Relaxed structures from a DFT study of interstitial O near the interface of amorphous HfO2 on amorphous SiO2

They can include metastable forms and reference structures, such as a clean host or a free molecule. Learned potentials proposed many of the starting structures, and made any amorphous part.

A periodic cell (Hf40O151Si35), relaxed in HSE06:
226
Lattice="11 0 0 0 11 0 0 0 24.3671" pbc="T T T"
O 3.007 1.757 0.039
Hf 8.053 7.366 0.01
O 3.284 8.636 0.016
Hf 3.629 10.805 0.319
O 7.35 1.087 0.369
O 1.18 3.258 0.597
O 9.373 2.805 1.044
O 0.912 8.57 0.993
Hf 10.569 4.617 1.088
O 8.864 5.825 1.098
Hf 4.548 7.313 1.074
O 5.209 9.515 1.278
O 6.444 6.717 1.442
O 8.841 8.74 1.437
Hf 7.383 10.343 1.478
Hf 10.892 10.498 1.638
O 1.945 10.873 1.776
O 9.074 0.241 2.11
O 4.076 0.868 2.088
Hf 2.196 2.111 2.161
O 0.552 5.823 2.336
O 4.416 9.13 2.4
Hf 7.545 5.179 2.543
O 3.263 6.691 2.45
O 3.887 3.4 2.567
O 0.169 1.371 2.749
O 7.259 3.105 2.742
O 6.308 0.367 2.883
Hf 5.513 2.163 3.05
Hf 9.211 2.08 3.113
O 9.54 4.312 3.057
Hf 1.298 7.542 3.155
O 10.927 9.146 3.169
O 7.359 9.295 3.348
O 1.359 3.487 3.467
Hf 9.062 8.304 3.471
Hf 3.206 10.439 3.548
O 5.746 5.261 3.62
Hf 3.731 5.104 3.721
O 7.98 6.581 3.955
O 2.529 1.227 4.09
O 2.48 8.751 4.342
Hf 0.107 4.911 4.373
O 10.614 7.035 4.424
O 8.295 0.809 4.465
O 1.96 5.993 4.626
Hf 6.448 10.389 4.773
O 5.475 1.739 4.944
O 10.07 2.792 4.994
O 4.448 10.29 5.069
Hf 1.083 2.124 5.169
O 3.756 3.897 5.372
Hf 6.477 6.277 5.422
O 5.994 8.325 5.37
O 9.156 9.028 5.405
O 4.375 6.364 5.487
O 0.171 0.318 5.802
O 7.335 4.468 5.809
O 1.197 3.976 5.926
Hf 9.086 0.125 6.144
O 10.02 5.331 6.135
Hf 4.091 8.445 6.121
Hf 9.835 7.331 6.394
Hf 4.378 2.32 6.534
Hf 8.895 3.644 6.59
Hf 2.67 5.237 6.61
O 7.157 10.669 6.664
O 2.364 1.709 6.761
O 7.92 6.88 6.947
O 8.424 1.771 7.137
O 0.511 8.143 7.135
O 2.756 9.816 7.341
Hf 0.817 10.191 7.334
O 3.139 7.093 7.453
O 4.861 0.609 7.553
O 5.9 2.918 7.75
O 5.039 8.798 7.874
O 9.776 10.263 7.862
O 3.399 3.767 7.997
O 1.215 5.595 8.044
O 0.005 3.088 8.106
O 5.711 5.815 8.206
Hf 6.752 1.028 8.251
O 8.752 4.278 8.53
Hf 1.801 2.323 8.643
O 0.841 0.531 8.807
Hf 7.705 6.083 8.831
Hf 1.676 7.48 8.818
Hf 4.016 10.4 8.97
O 9.743 6.617 9.076
Hf 10.768 4.702 9.232
Hf 5.081 4.096 9.341
Hf 4.879 7.424 9.328
O 3.342 1.328 9.563
O 0.439 8.997 9.593
O 6.094 10.492 9.573
O 8.408 1.202 9.658
O 3.174 8.577 9.67
O 6.929 7.65 9.768
Hf 10.045 10.9 9.807
O 3.716 5.883 9.969
O 5.951 2.26 10.164
O 6.863 4.7 10.222
O 1.37 3.626 10.326
O 0.99 6.319 10.487
Hf 7.959 2.998 10.608
O 9.047 9.322 10.657
Hf 10.383 7.722 10.842
O 9.829 3.789 10.918
Hf 7.039 9.381 10.98
O 3.971 3.708 11.083
O 10.772 0.983 11.232
O 5.122 8.371 11.282
O 3.952 10.645 11.299
Hf 4.245 1.723 11.455
Hf 2.568 5.14 11.483
O 8.984 6.644 11.833
Hf 0.254 2.706 11.933
Si 4.203 9.343 12.217
O 7.342 10.911 12.153
O 2.366 1.935 12.339
O 7.89 2.457 12.464
O 0.324 7.984 12.531
O 7.267 8.2 12.926
O 5.483 1.581 12.981
O 1.063 4.435 12.966
O 3.52 5.96 13.017
O 2.921 8.751 12.99
Si 7.053 1.198 13.074
Si 8.406 7.052 13.257
O 5.245 9.733 13.428
Si 1.856 1.476 13.836
O 0.357 2.036 13.82
O 1.892 10.898 13.95
O 7.735 5.843 14.078
Si 0.05 7.677 14.079
Si 6.222 8.67 14.137
O 9.716 4.213 14.287
O 9.443 7.806 14.252
Si 2.277 9.411 14.338
Si 0.301 4.648 14.422
Si 4.378 6.059 14.367
O 5.426 7.316 14.441
O 7.588 0.876 14.574
O 5.117 4.623 14.578
O 0.46 6.23 14.623
O 2.88 2.121 14.883
O 0.952 8.71 14.915
Si 8.446 4.817 15.114
O 7.163 9.356 15.257
O 3.39 9.393 15.499
O 7.289 3.843 15.719
O 3.529 6.295 15.74
Si 7.846 10.791 15.722
O 0.835 3.983 15.783
Si 5.672 3.91 15.929
O 5.05 2.44 16.224
O 9.415 10.79 16.207
Si 3.499 2.002 16.365
O 9.122 5.604 16.352
O 0.481 1.468 16.702
O 3.196 0.548 16.968
Si 1.027 2.985 17.029
Si 3.456 9.97 16.998
O 7.066 0.189 17.066
O 5.124 4.797 17.187
Si 4.243 6.166 17.191
Si 10.24 0.626 17.345
O 2.621 2.978 17.315
O 5.339 7.31 17.512
O 4.916 9.844 17.574
Si 8.965 5.719 17.947
O 2.49 9.075 17.922
O 9.294 1.775 18.002
Si 6.291 10.33 18.165
O 3.093 6.426 18.299
O 7.652 6.505 18.304
O 0.255 3.472 18.366
O 8.758 4.256 18.573
O 10.231 6.48 18.572
O 7.037 8.972 18.633
O 10.785 10.691 18.575
Si 6.46 7.464 18.664
Si 9.768 3.056 18.863
Si 2.651 7.85 18.967
O 6.123 0.262 19.458
O 1.265 7.637 19.686
Si 10.737 7.263 19.879
Si 10.17 10.258 20.028
O 5.914 7.012 20.12
O 3.694 8.298 20.121
O 9.958 8.663 20.098
O 8.741 10.974 20.064
O 9.722 2.772 20.452
Si 7.271 0.331 20.582
O 7.269 1.85 21.075
Si 4.666 7.418 21.063
O 10.628 6.32 21.184
O 0.055 10.741 21.322
Si 8.502 2.798 21.503
O 3.852 6.141 21.633
O 7.852 4.255 21.702
O 6.979 10.226 21.693
O 5.194 8.34 22.282
O 5.302 4.21 22.587
O 1.123 1.746 22.663
Si 10.824 6.687 22.748
Si 0.557 0.215 22.784
O 2.707 3.967 22.836
Si 3.942 5.049 22.838
Si 5.998 9.645 22.791
O 9.023 2.243 22.928
Si 6.832 4.631 22.905
O 1.21 7.578 22.892
O 6.981 6.189 23.179
O 9.6 7.605 23.219
O 1.841 10.21 23.289
O 4.968 10.773 23.283
Si 1.985 2.75 23.609
O 10.919 5.37 23.667
Si 1.715 8.647 23.963
O 6.965 9.162 24.027
O 10.605 10.986 24.051
O 7.255 3.714 24.212
O 4.018 5.857 24.231
Si 8.214 2.373 24.337

A periodic cell (Hf40O151Si35), relaxed in HSE06:
226
Lattice="11 0 0 0 11 0 0 0 24.3671" pbc="T T T"
O 7.166 3.902 0.014
Hf 8.031 7.394 0.036
Si 8.067 2.529 0.175
Hf 3.297 10.796 0.338
O 1.202 3.347 0.52
O 0.826 8.611 0.515
O 7.091 1.399 0.876
Hf 4.513 7.187 0.93
O 9.355 2.959 1.078
Hf 10.677 4.746 1.13
O 1.447 0.403 1.234
O 8.928 5.984 1.198
Hf 10.814 10.263 1.157
O 8.988 8.879 1.272
O 6.417 6.697 1.425
Hf 7.488 10.407 1.604
O 9.236 0.355 1.927
O 4.309 9.2 1.945
O 3.985 0.852 1.951
O 2.868 9.395 2.024
Hf 2.241 2.209 2.083
O 0.625 6.065 2.316
O 4.143 3.358 2.431
O 3.388 6.692 2.451
Hf 7.542 5.23 2.575
Hf 5.67 2.072 2.796
O 7.372 3.176 2.891
O 0.118 9.134 2.925
O 6.011 0.003 2.993
O 0.281 1.899 3.065
Hf 9.304 2.147 3.135
O 9.762 4.325 3.127
Hf 1.628 7.729 3.248
O 7.498 9.139 3.17
O 1.819 3.84 3.326
Hf 9.291 8.233 3.348
O 5.795 5.295 3.646
Hf 3.764 10.559 3.627
Hf 3.723 4.966 3.674
O 2.547 1.111 3.966
O 8.117 6.553 3.963
O 8.28 0.657 4.302
Hf 0.273 5.13 4.308
O 10.803 7.204 4.456
O 2.789 8.859 4.524
O 2.097 6.134 4.649
O 5.28 1.851 4.684
Hf 6.776 10.058 4.871
Hf 1.101 2.097 5.029
O 9.941 2.48 5.203
O 9.066 9.014 5.223
O 4.793 10.239 5.261
O 3.755 3.932 5.386
O 6.144 8.19 5.399
Hf 6.505 6.168 5.457
O 4.45 6.325 5.603
O 0.248 0.295 5.661
O 1.167 3.991 5.773
O 7.419 4.431 5.85
O 10.073 5.431 6.007
Hf 9.173 0.524 6.099
Hf 4.167 8.393 6.158
Hf 9.806 7.418 6.324
Hf 4.406 2.292 6.438
Hf 9.034 3.749 6.641
Hf 2.688 5.257 6.623
O 2.387 1.715 6.673
O 7.318 10.761 6.676
O 7.981 6.858 6.999
O 0.468 8.185 7.135
O 8.357 1.939 7.215
Hf 0.857 10.221 7.206
O 2.784 9.792 7.361
O 4.881 0.611 7.55
O 3.127 7.1 7.474
O 5.854 2.932 7.704
O 9.815 10.381 7.708
O 5.08 8.785 7.928
O 3.374 3.772 7.978
O 1.192 5.625 8.028
O 0.031 3.155 8.064
O 5.74 5.82 8.241
Hf 6.741 1.056 8.277
Hf 1.818 2.332 8.576
O 8.823 4.34 8.564
O 0.864 0.541 8.697
Hf 1.647 7.517 8.813
Hf 7.73 6.095 8.889
Hf 4.02 10.387 8.963
O 9.756 6.615 9.215
Hf 5.091 4.085 9.317
Hf 10.802 4.728 9.295
Hf 4.885 7.413 9.383
O 3.327 1.319 9.536
O 0.404 9.024 9.613
O 6.093 10.501 9.604
O 8.416 1.177 9.668
O 3.167 8.559 9.687
Hf 10.08 10.861 9.716
O 6.933 7.646 9.833
O 3.741 5.852 9.98
O 5.96 2.243 10.125
O 6.884 4.661 10.223
O 1.381 3.609 10.321
O 1.018 6.336 10.507
Hf 7.967 2.96 10.639
O 9.038 9.34 10.646
O 9.838 3.747 10.942
Hf 10.377 7.747 10.901
Hf 7.042 9.402 11.008
O 10.814 0.958 11.129
O 3.969 3.684 11.068
O 5.12 8.373 11.318
O 3.911 10.626 11.297
Hf 4.207 1.706 11.426
Hf 2.569 5.119 11.476
Hf 0.271 2.65 11.921
O 8.986 6.683 11.92
Si 4.18 9.341 12.233
O 7.323 10.911 12.215
O 2.357 1.886 12.354
O 7.843 2.45 12.499
O 0.322 8 12.592
O 5.422 1.59 12.959
O 1.056 4.38 12.986
O 3.497 5.947 13.011
O 7.264 8.233 13.003
O 2.924 8.725 13.034
Si 6.982 1.206 13.105
Si 8.402 7.084 13.342
O 5.209 9.752 13.449
O 0.325 1.947 13.797
Si 1.839 1.432 13.851
O 1.929 10.862 14.027
O 7.731 5.861 14.149
Si 0.049 7.666 14.134
Si 6.169 8.684 14.172
O 9.684 4.168 14.253
O 9.446 7.828 14.34
Si 0.267 4.609 14.425
Si 4.348 6.047 14.362
O 5.383 7.312 14.434
Si 2.308 9.368 14.402
O 7.4 0.918 14.645
O 5.088 4.611 14.569
O 0.421 6.191 14.627
O 2.815 2.134 14.906
O 0.987 8.659 14.982
Si 8.422 4.749 15.108
O 7.042 9.387 15.337
O 3.422 9.342 15.573
O 7.244 3.785 15.69
O 3.49 6.268 15.733
O 0.759 3.954 15.815
Si 7.682 10.841 15.792
Si 5.631 3.885 15.916
O 4.986 2.429 16.236
O 9.261 10.882 16.201
Si 3.438 1.985 16.383
O 9.129 5.426 16.388
O 0.376 1.473 16.731
O 3.157 0.517 16.966
Si 0.956 2.972 17.073
Si 3.418 9.941 17.07
O 6.932 0.219 17.172
O 5.106 4.785 17.177
Si 4.229 6.156 17.171
O 2.554 2.941 17.349
Si 10.128 0.635 17.351
O 5.327 7.312 17.442
O 4.822 9.83 17.786
Si 8.931 5.633 17.962
O 2.414 9.044 17.961
O 9.256 1.742 18.17
O 7.585 6.401 18.239
O 3.12 6.414 18.315
Si 6.252 10.278 18.275
O 0.225 3.434 18.45
O 10.178 6.479 18.5
O 7.082 8.915 18.542
O 10.637 10.56 18.458
Si 6.452 7.43 18.593
O 8.754 4.234 18.731
Si 9.758 3.025 19.019
Si 2.62 7.812 18.995
O 6.11 0.03 19.685
O 1.241 7.486 19.685
Si 10.695 7.183 19.84
Si 10.152 10.187 19.959
O 5.891 7.04 20.063
O 9.969 8.599 20.113
O 3.633 8.296 20.166
O 8.721 10.859 20.214
O 9.715 2.762 20.629
Si 7.282 0.299 20.745
O 7.256 1.887 20.971
O 0.212 10.786 21.036
O 10.469 6.201 21.105
Si 4.697 7.473 21.057
Si 8.427 2.783 21.613
O 3.925 6.196 21.685
O 7.862 4.269 21.852
O 7.037 10.463 22.098
O 5.312 8.449 22.198
Si 0.573 0.189 22.552
O 1.083 1.74 22.623
O 5.303 4.181 22.559
Si 10.727 6.653 22.639
O 1.138 7.516 22.562
O 2.652 3.962 22.666
Si 3.915 4.991 22.774
Si 6.777 4.699 22.972
Si 5.922 9.723 22.969
O 1.869 10.182 23.021
O 8.679 2.144 23.09
O 9.491 7.559 23.13
O 6.878 6.27 23.199
Si 1.977 2.76 23.529
O 4.845 10.758 23.502
Si 1.755 8.57 23.587
O 10.445 10.825 23.617
O 10.878 5.417 23.658
O 3.298 8.44 24.072
O 3.95 5.662 24.243
O 3.08 1.852 24.285
O 6.71 9.164 24.34

A periodic cell (Hf40O151Si35, charge -2), relaxed in HSE06:
226
Lattice="11 0 0 0 11 0 0 0 24.3671" pbc="T T T"
Si 8.068 2.436 0.148
Hf 7.77 7.344 0.238
O 0.605 9.017 0.469
O 1.122 3.458 0.556
O 7.154 1.267 0.831
O 9.322 2.905 1.088
Hf 4.141 7.733 1.09
Hf 10.552 4.799 1.182
O 4.762 9.851 1.175
O 2.056 0.207 1.432
O 6.045 7.447 1.361
O 8.646 5.869 1.518
O 8.716 8.71 1.472
Hf 0.043 10.639 1.512
O 4.233 1.243 1.627
Hf 7.268 10.258 1.57
O 9.113 0.171 2.035
Hf 2.381 2.285 1.959
O 0.597 5.961 2.38
O 2.9 8.899 2.524
O 4.147 3.506 2.598
O 3.304 6.561 2.551
O 0.251 1.44 2.797
Hf 5.661 2.143 2.869
O 7.413 3.082 2.942
O 5.918 0.108 2.983
O 0.097 9.142 2.979
Hf 3.779 10.601 2.96
Hf 9.28 1.956 3.09
O 9.782 4.205 3.237
Hf 7.872 5.049 3.25
O 1.536 3.546 3.381
Hf 9.246 8.368 3.413
O 7.436 9.299 3.427
Hf 1.589 7.699 3.465
O 5.953 5.485 3.738
O 2.752 1.207 3.773
Hf 3.962 5.161 3.777
O 8.184 0.704 4.357
Hf 0.362 4.99 4.368
O 8.215 6.771 4.359
O 10.742 7.076 4.43
O 2.129 5.981 4.747
O 5.484 1.73 4.814
O 4.428 10.018 4.807
Hf 1.237 2.006 4.885
Hf 6.473 10.281 4.87
O 10.061 2.396 5.088
O 2.085 8.684 5.197
O 9.381 9.134 5.319
O 3.897 3.914 5.424
O 0.31 0.226 5.461
O 7.649 4.475 5.455
O 6.092 8.303 5.524
O 4.439 6.39 5.582
Hf 6.512 6.357 5.672
O 1.273 3.844 5.843
Hf 9.253 0.314 5.998
O 10.179 5.297 6.097
Hf 9.785 7.309 6.238
Hf 4.018 8.425 6.152
Hf 4.455 2.232 6.436
Hf 9.072 3.603 6.522
O 2.46 1.616 6.559
Hf 2.723 5.133 6.659
Hf 0.981 9.867 6.738
O 7.334 10.643 6.667
O 8.437 1.794 7.112
O 8.012 6.798 7.092
O 0.401 7.942 7.245
O 2.832 9.708 7.411
O 4.92 0.493 7.489
O 3.177 6.983 7.555
O 9.948 10.206 7.592
O 5.961 2.84 7.684
O 5.065 8.718 7.909
O 0.024 2.971 8.043
O 3.426 3.615 7.985
O 1.258 5.48 8.103
O 5.796 5.716 8.125
Hf 6.826 0.924 8.194
O 0.999 0.251 8.376
Hf 1.787 2.071 8.464
O 8.81 4.197 8.453
Hf 7.772 5.954 8.943
Hf 1.67 7.399 8.859
Hf 4.038 10.31 8.971
Hf 10.821 4.562 9.228
Hf 5.111 3.965 9.28
O 9.748 6.409 9.347
Hf 4.887 7.325 9.318
O 3.342 1.224 9.522
Hf 10.28 10.637 9.518
O 8.453 1.036 9.596
O 6.128 10.406 9.569
O 3.195 8.473 9.717
O 0.445 8.883 9.711
O 6.928 7.519 9.825
O 3.8 5.739 9.958
O 5.966 2.135 10.109
O 6.905 4.538 10.198
O 1.413 3.526 10.274
Hf 7.995 2.796 10.542
O 1.072 6.272 10.567
O 9.071 9.222 10.556
O 0.061 0.939 10.764
O 9.845 3.617 10.878
Hf 10.38 7.627 10.936
Hf 7.089 9.312 10.934
O 4.012 3.59 11.046
O 5.157 8.299 11.298
O 3.932 10.549 11.286
Hf 4.254 1.623 11.398
Hf 2.585 5.009 11.424
Hf 0.309 2.536 11.802
O 9.026 6.59 12.045
Si 4.205 9.255 12.204
O 7.334 10.783 12.198
O 2.405 1.833 12.332
O 7.92 2.308 12.414
O 0.282 8.087 12.608
O 5.478 1.516 12.94
O 1.015 4.28 12.928
O 3.497 5.849 12.978
O 7.27 8.169 13.015
O 2.944 8.636 13.011
Si 7.034 1.105 13.053
Si 8.411 7.058 13.426
O 5.196 9.696 13.445
O 0.298 1.797 13.672
Si 1.835 1.365 13.797
O 1.965 10.797 13.977
Si 0.032 7.673 14.127
Si 6.163 8.634 14.158
O 9.644 4.118 14.275
Si 0.232 4.575 14.345
O 7.736 5.873 14.284
Si 4.335 5.993 14.328
O 5.357 7.267 14.413
O 9.443 7.848 14.408
Si 2.324 9.302 14.363
O 0.385 6.161 14.501
O 7.501 0.853 14.59
O 5.105 4.578 14.573
O 2.752 2.107 14.883
O 1.015 8.605 14.993
Si 8.437 4.727 15.189
O 7.042 9.342 15.325
O 3.412 9.306 15.555
O 0.778 3.979 15.742
O 3.438 6.212 15.677
O 7.235 3.788 15.782
Si 7.68 10.801 15.778
Si 5.608 3.874 15.945
O 4.922 2.426 16.239
O 9.225 10.842 16.322
Si 3.368 1.975 16.363
O 9.235 5.377 16.435
O 0.297 1.553 16.656
O 3.053 0.503 16.926
Si 0.903 3.028 17.029
Si 3.322 9.925 17.039
O 6.812 0.243 17.061
Si 4.15 6.148 17.131
O 5.048 4.789 17.181
O 2.495 2.943 17.331
Si 10.094 0.732 17.376
O 5.215 7.339 17.372
O 4.719 9.835 17.756
O 2.311 9.024 17.919
Si 8.908 5.743 17.966
O 7.519 6.489 17.984
O 9.183 1.899 18.066
Si 6.149 10.32 18.188
O 3.026 6.407 18.258
O 0.155 3.527 18.392
Si 6.385 7.468 18.478
O 6.989 8.964 18.456
O 10.06 6.657 18.592
O 10.773 10.83 18.555
O 8.695 4.381 18.785
Si 9.681 3.138 18.985
Si 2.564 7.805 18.972
O 5.984 0.137 19.552
O 1.223 7.461 19.731
O 8.599 10.959 19.77
Si 10.651 7.326 19.934
O 5.891 7.041 19.954
Si 10.089 10.402 19.974
O 3.652 8.325 20.053
O 10.056 8.812 20.137
Si 7.242 0.323 20.533
O 9.604 2.837 20.58
O 7.193 1.862 20.936
Si 4.714 7.511 20.971
O 10.327 6.408 21.216
O 10.759 0.102 21.27
Si 8.321 2.805 21.586
O 3.917 6.257 21.572
O 7.234 10.278 21.732
O 7.608 4.22 21.821
O 5.354 8.449 22.11
O 0.95 2.126 22.489
O 0.903 7.823 22.617
Si 0.421 0.588 22.668
Si 6.107 9.742 22.73
O 2.472 4.339 22.752
O 5.064 4.279 22.788
Si 10.525 6.899 22.771
Si 3.797 5.3 22.881
O 1.724 10.536 22.877
O 8.69 2.158 23.025
O 5.042 10.921 22.955
Si 6.62 4.615 23.058
O 6.822 6.152 23.336
O 9.243 7.691 23.264
Si 1.851 3.048 23.484
Si 1.521 8.976 23.553
O 10.726 5.64 23.784
O 10.625 0.426 24.032
O 3.083 8.892 23.971
O 2.965 2.058 24.112
O 6.948 9.331 24.06
O 3.778 6.197 24.197
Hf 3.608 0.026 24.281
O 7.063 3.707 24.342

A periodic cell (Hf40O151Si35, charge -1, net moment 1 μB), relaxed in HSE06:
226
Lattice="11 0 0 0 11 0 0 0 24.3671" pbc="T T T"
O 7.194 3.939 0.039
Hf 8.04 7.413 0.027
Si 8.056 2.531 0.182
O 0.676 8.618 0.431
Hf 3.312 10.655 0.419
O 1.214 3.355 0.545
O 7.059 1.41 0.858
Hf 4.509 7.305 1.013
O 9.36 2.946 1.067
Hf 10.695 4.748 1.14
O 1.447 0.404 1.181
O 8.954 6.022 1.228
Hf 10.794 10.291 1.168
O 8.949 8.886 1.269
O 6.425 6.704 1.417
Hf 7.425 10.397 1.587
O 4.611 9.305 1.766
O 9.176 0.35 1.912
O 3.995 0.838 1.958
Hf 2.262 2.156 2.059
O 2.579 9.395 2.147
O 0.678 6.038 2.324
O 4.13 3.358 2.442
Hf 7.513 5.233 2.527
O 3.416 6.718 2.518
Hf 5.668 2.081 2.823
O 7.376 3.181 2.872
O 0.054 9.127 2.918
O 6.052 0.056 3.039
O 0.276 1.819 3.043
Hf 9.315 2.134 3.122
O 9.806 4.299 3.114
O 7.473 9.133 3.17
Hf 1.628 7.772 3.261
Hf 9.258 8.21 3.317
O 1.803 3.751 3.391
Hf 3.763 10.443 3.529
O 5.787 5.279 3.644
Hf 3.719 4.958 3.679
O 2.583 1.048 3.952
O 8.097 6.521 3.951
O 8.306 0.655 4.316
Hf 0.289 5.115 4.318
O 10.789 7.191 4.441
O 2.764 8.806 4.615
O 5.362 1.916 4.732
O 2.103 6.101 4.674
Hf 6.786 10.062 4.869
Hf 1.148 2.104 4.977
O 9.964 2.49 5.196
O 9.053 8.997 5.207
O 4.794 10.201 5.209
O 3.761 3.929 5.4
Hf 6.52 6.159 5.438
O 6.168 8.18 5.422
O 0.262 0.3 5.628
O 4.465 6.32 5.612
O 1.172 3.976 5.808
O 7.425 4.433 5.888
O 10.085 5.433 6.012
Hf 9.199 0.535 6.089
Hf 4.191 8.384 6.161
Hf 9.817 7.429 6.302
Hf 4.425 2.286 6.438
Hf 9.058 3.748 6.636
Hf 2.694 5.256 6.62
O 2.398 1.696 6.663
O 7.34 10.761 6.684
O 8.003 6.857 7.002
O 0.48 8.193 7.131
O 8.378 1.94 7.218
Hf 0.888 10.233 7.159
O 2.799 9.776 7.387
O 4.895 0.595 7.546
O 3.159 7.088 7.503
O 5.866 2.917 7.724
O 9.85 10.369 7.689
O 5.096 8.787 7.946
O 3.382 3.765 7.988
O 1.196 5.635 8.037
O 0.039 3.147 8.087
Hf 6.761 1.04 8.263
O 5.746 5.81 8.252
Hf 1.832 2.326 8.553
O 8.84 4.333 8.57
O 0.884 0.528 8.676
Hf 1.657 7.528 8.807
Hf 7.739 6.084 8.877
Hf 4.031 10.381 8.964
O 9.756 6.604 9.247
Hf 5.1 4.075 9.322
Hf 10.815 4.729 9.3
Hf 4.892 7.404 9.38
O 3.336 1.318 9.539
O 0.41 9.018 9.636
O 6.112 10.499 9.607
O 8.43 1.16 9.662
O 3.177 8.552 9.707
Hf 10.108 10.839 9.694
O 6.944 7.631 9.838
O 3.757 5.84 9.993
O 5.969 2.233 10.143
O 6.898 4.647 10.223
O 1.397 3.611 10.325
O 1.034 6.341 10.514
Hf 7.982 2.947 10.623
O 9.049 9.332 10.642
O 9.849 3.739 10.947
Hf 10.386 7.739 10.909
Hf 7.055 9.394 10.995
O 10.835 0.948 11.11
O 3.98 3.679 11.082
O 5.135 8.367 11.323
O 3.925 10.623 11.299
Hf 4.226 1.702 11.421
Hf 2.576 5.116 11.469
Hf 0.286 2.639 11.902
O 9.005 6.675 11.949
Si 4.19 9.336 12.229
O 7.327 10.892 12.222
O 2.369 1.874 12.355
O 7.857 2.436 12.487
O 0.326 8.007 12.605
O 5.432 1.582 12.967
O 1.056 4.373 12.984
O 3.5 5.951 13.01
O 7.269 8.224 13.01
O 2.927 8.727 13.027
Si 6.993 1.197 13.096
Si 8.409 7.085 13.36
O 5.208 9.747 13.456
Si 1.836 1.424 13.844
O 0.325 1.949 13.788
O 1.897 10.852 14.024
Si 0.05 7.661 14.141
O 7.736 5.867 14.174
Si 6.173 8.681 14.171
O 9.675 4.155 14.256
Si 0.26 4.596 14.415
Si 4.348 6.048 14.359
O 5.386 7.311 14.446
O 9.449 7.837 14.359
Si 2.304 9.365 14.392
O 7.42 0.919 14.639
O 5.086 4.611 14.57
O 0.407 6.179 14.623
O 2.81 2.117 14.908
O 1.002 8.639 14.994
Si 8.423 4.743 15.118
O 7.05 9.386 15.335
O 3.423 9.358 15.557
O 7.237 3.786 15.701
O 3.478 6.265 15.723
O 0.757 3.952 15.81
Si 7.695 10.84 15.784
Si 5.623 3.886 15.919
O 4.977 2.43 16.24
O 9.271 10.884 16.205
Si 3.428 1.983 16.387
O 9.145 5.405 16.397
O 0.373 1.48 16.74
O 3.14 0.519 16.979
Si 0.949 2.98 17.075
Si 3.413 9.943 17.058
O 6.944 0.221 17.161
O 5.091 4.789 17.175
Si 4.2 6.151 17.169
O 2.547 2.947 17.348
Si 10.123 0.646 17.362
O 5.277 7.321 17.458
O 4.827 9.839 17.748
O 2.418 9.035 17.942
Si 8.912 5.649 17.961
O 9.248 1.767 18.163
O 7.542 6.397 18.178
O 3.074 6.393 18.298
Si 6.249 10.284 18.257
O 0.215 3.452 18.448
O 10.13 6.535 18.499
O 7.064 8.913 18.537
O 10.628 10.58 18.475
Si 6.428 7.429 18.587
O 8.749 4.26 18.75
Si 9.749 3.044 19.026
Si 2.604 7.802 18.981
O 6.088 0.06 19.647
O 1.216 7.509 19.663
Si 10.672 7.21 19.846
Si 10.135 10.219 19.981
O 5.894 7.033 20.061
O 3.633 8.273 20.138
O 9.96 8.629 20.142
O 8.69 10.876 20.193
O 9.702 2.774 20.632
Si 7.252 0.33 20.719
O 7.239 1.918 20.935
O 10.454 6.199 21.086
Si 4.689 7.461 21.053
O 0.178 10.84 21.052
Si 8.405 2.798 21.61
O 3.923 6.182 21.671
O 7.844 4.282 21.853
O 6.982 10.495 22.057
O 5.284 8.451 22.184
O 1.132 7.492 22.533
Si 0.57 0.225 22.575
O 1.113 1.765 22.632
O 5.301 4.204 22.615
Si 10.717 6.639 22.629
O 2.671 3.99 22.724
Si 3.921 5.035 22.829
Si 5.897 9.732 22.948
Si 6.78 4.723 22.992
O 1.834 10.176 23.001
O 8.636 2.148 23.08
O 9.485 7.556 23.102
O 6.896 6.293 23.183
O 4.801 10.733 23.494
Si 2.014 2.759 23.566
O 10.858 5.405 23.648
Si 1.68 8.58 23.567
O 10.424 10.896 23.63
O 3.204 8.458 24.11
O 3.097 1.848 24.332
O 3.968 5.772 24.256
O 6.757 9.178 24.266
